Relaxed surfaces of HfZn3 (P63/mmc)

Miller indices refer to the conventional cell with roughly a = 5.8 Å, c = 4.3 Å. A slab's termination, or an adsorbate's site, needn't be the most stable one. Unless it was free, the lattice is the bulk crystal's, which may come from another functional.

A (0001) slab (4 Hf and 12 Zn atoms), relaxed in RPBE:
16
Lattice="5.8986 0 0 -2.9493 5.1083 0 0 0 21.6502" pbc="T T F"
Zn 1.358 0.784 7.376
Zn 4.54 0.784 7.376
Zn 2.949 3.54 7.376
Hf 0 3.406 7.684
Hf 2.949 1.703 9.558
Zn 0 1.616 9.773
Zn -1.55 4.3 9.773
Zn 1.55 4.3 9.773
Zn 1.4 0.808 11.878
Zn 4.499 0.808 11.878
Zn 2.949 3.492 11.878
Hf 0 3.406 12.092
Hf 2.949 1.703 13.966
Zn 0 1.568 14.274
Zn -1.591 4.324 14.274
Zn 1.591 4.324 14.274

A (0001) slab with H added as an adsorbate (1 H, 12 Hf and 36 Zn atoms), relaxed in RPBE with the first 24 atoms held:
49
Lattice="0 10.2166 0 -8.8479 5.1083 0 0 0 21.6502" pbc="T T F"
Zn -1.358 0.784 6.126
Zn -2.949 3.54 6.126
Zn -7.49 5.893 6.126
Zn -4.308 5.893 6.126
Zn -1.591 5.893 6.126
Zn -5.899 8.648 6.126
Zn 0 8.648 6.126
Zn -7.257 11.001 6.126
Zn -4.54 11.001 6.126
Hf -5.899 3.406 6.434
Hf 0 3.406 6.434
Hf -2.949 8.514 6.434
Hf -2.949 1.703 8.308
Hf -5.899 6.811 8.308
Hf 0 6.811 8.308
Zn 0 1.616 8.523
Zn -7.448 4.3 8.523
Zn -4.349 4.3 8.523
Zn -1.55 4.3 8.523
Zn -2.949 6.725 8.523
Zn -7.298 9.409 8.523
Zn -4.499 9.409 8.523
Zn -1.4 9.409 8.523
Zn -5.899 11.833 8.523
Zn -1.403 0.811 10.645
Zn -2.936 3.487 10.638
Zn -7.442 5.911 10.639
Zn -4.355 5.911 10.639
Zn -1.546 5.919 10.645
Zn -0.013 8.595 10.638
Zn -7.295 11.026 10.623
Zn -4.502 11.026 10.623
Zn -5.899 8.606 10.657
Hf -8.822 8.517 10.873
Hf -2.975 8.517 10.873
Hf -5.899 13.594 10.856
Hf -5.899 6.833 12.743
Hf -8.806 11.899 12.723
Hf -2.991 11.899 12.723
Zn -0.03 1.557 13.028
Zn -7.494 4.329 13.008
Zn -4.303 4.329 13.008
Zn -1.603 4.313 13.042
Zn -2.92 6.665 13.028
Zn -1.346 9.422 13.042
Zn -5.899 11.718 13.03
Zn -7.372 9.411 13.172
Zn -4.425 9.411 13.172
H -5.899 8.391 13.982

A (0001) slab with H added as an adsorbate (1 H, 12 Hf and 36 Zn atoms), relaxed in RPBE with the first 24 atoms held:
49
Lattice="0 10.2166 0 -8.8479 5.1083 0 0 0 21.6502" pbc="T T F"
Zn -1.358 0.784 6.126
Zn -2.949 3.54 6.126
Zn -7.49 5.893 6.126
Zn -4.308 5.893 6.126
Zn -1.591 5.893 6.126
Zn -5.899 8.648 6.126
Zn 0 8.648 6.126
Zn -7.257 11.001 6.126
Zn -4.54 11.001 6.126
Hf -5.899 3.406 6.434
Hf 0 3.406 6.434
Hf -2.949 8.514 6.434
Hf -2.949 1.703 8.308
Hf -5.899 6.811 8.308
Hf 0 6.811 8.308
Zn 0 1.616 8.523
Zn -7.448 4.3 8.523
Zn -4.349 4.3 8.523
Zn -1.55 4.3 8.523
Zn -2.949 6.725 8.523
Zn -7.298 9.409 8.523
Zn -4.499 9.409 8.523
Zn -1.4 9.409 8.523
Zn -5.899 11.833 8.523
Zn -1.386 0.808 10.622
Zn -2.956 3.504 10.622
Zn -1.563 5.916 10.622
Zn -7.292 11.013 10.622
Zn -4.506 11.013 10.622
Zn -8.841 13.72 10.622
Zn -7.387 5.952 10.69
Zn -4.41 5.952 10.69
Zn -5.899 8.53 10.69
Hf -0.016 3.415 10.849
Hf -2.933 8.523 10.849
Hf -5.899 13.603 10.849
Hf -2.949 1.703 12.702
Hf 0 6.811 12.702
Zn -0.039 1.541 12.99
Zn -4.265 4.304 12.99
Zn -1.578 4.316 13.04
Zn -2.911 6.65 12.99
Hf -5.899 6.811 13.013
Zn -1.372 9.425 13.04
Zn -7.253 9.48 12.99
Zn -4.544 9.48 12.99
Zn -5.899 11.801 13.04
Zn -7.532 14.521 12.99
H -5.899 6.811 14.879

A (0001) slab with OH added as an adsorbate (1 H, 12 Hf, 1 O and 36 Zn atoms), relaxed in RPBE with the first 24 atoms held:
50
Lattice="0 10.2166 0 -8.8479 5.1083 0 0 0 21.6502" pbc="T T F"
Zn -1.358 0.784 6.126
Zn -2.949 3.54 6.126
Zn -7.49 5.893 6.126
Zn -4.308 5.893 6.126
Zn -1.591 5.893 6.126
Zn -5.899 8.648 6.126
Zn 0 8.648 6.126
Zn -7.257 11.001 6.126
Zn -4.54 11.001 6.126
Hf -5.899 3.406 6.434
Hf 0 3.406 6.434
Hf -2.949 8.514 6.434
Hf -2.949 1.703 8.308
Hf -5.899 6.811 8.308
Hf 0 6.811 8.308
Zn 0 1.616 8.523
Zn -7.448 4.3 8.523
Zn -4.349 4.3 8.523
Zn -1.55 4.3 8.523
Zn -2.949 6.725 8.523
Zn -7.298 9.409 8.523
Zn -4.499 9.409 8.523
Zn -1.4 9.409 8.523
Zn -5.899 11.833 8.523
Zn -7.473 5.909 10.619
Zn -4.335 5.898 10.619
Zn -1.565 5.894 10.618
Zn -5.888 8.625 10.618
Zn -0.007 8.625 10.618
Zn -7.275 11.021 10.619
Zn -1.483 0.856 10.716
Zn -2.948 3.398 10.718
Zn -4.417 11.07 10.716
Hf -8.822 8.524 10.834
Hf -2.946 8.484 10.835
Hf -5.918 13.632 10.834
Hf -5.903 6.814 12.686
Hf -0.004 6.813 12.687
Zn -7.464 4.309 13.046
Zn -4.31 4.394 12.979
Zn -1.588 4.39 12.979
Zn -8.795 6.642 12.98
Zn -2.952 6.702 13.05
Zn -4.596 9.399 12.978
Zn -1.303 9.404 12.979
Zn -5.959 11.75 12.979
Zn -7.283 9.42 13.05
Hf -2.954 11.919 13.147
O -2.957 11.92 15.057
H -2.993 11.926 16.018

A (0001) slab (12 Hf and 36 Zn atoms), relaxed in RPBE with the first 24 atoms held:
48
Lattice="0 10.2166 0 -8.8479 5.1083 0 0 0 21.6502" pbc="T T F"
Zn -1.358 0.784 6.126
Zn -2.949 3.54 6.126
Zn -7.49 5.893 6.126
Zn -4.308 5.893 6.126
Zn -1.591 5.893 6.126
Zn -5.899 8.648 6.126
Zn 0 8.648 6.126
Zn -7.257 11.001 6.126
Zn -4.54 11.001 6.126
Hf -5.899 3.406 6.434
Hf 0 3.406 6.434
Hf -2.949 8.514 6.434
Hf -2.949 1.703 8.308
Hf -5.899 6.811 8.308
Hf 0 6.811 8.308
Zn 0 1.616 8.523
Zn -7.448 4.3 8.523
Zn -4.349 4.3 8.523
Zn -1.55 4.3 8.523
Zn -2.949 6.725 8.523
Zn -7.298 9.409 8.523
Zn -4.499 9.409 8.523
Zn -1.4 9.409 8.523
Zn -5.899 11.833 8.523
Zn -1.401 0.809 10.64
Zn -2.948 3.494 10.638
Zn -7.45 5.914 10.637
Zn -4.349 5.916 10.638
Zn -1.551 5.914 10.637
Zn -5.896 8.602 10.638
Zn 0.001 8.604 10.637
Zn -7.299 11.026 10.639
Zn -4.501 11.022 10.638
Hf -5.896 3.405 10.87
Hf -8.845 8.513 10.866
Hf -2.946 8.511 10.869
Hf -2.956 1.706 12.72
Hf -5.902 6.81 12.717
Hf -0.006 6.817 12.717
Zn -0.006 1.568 13.045
Zn -7.493 4.327 13.041
Zn -4.306 4.327 13.047
Zn -1.592 4.323 13.043
Zn -2.952 6.674 13.043
Zn -7.258 9.436 13.041
Zn -4.543 9.433 13.043
Zn -1.36 9.439 13.046
Zn -5.903 11.781 13.046
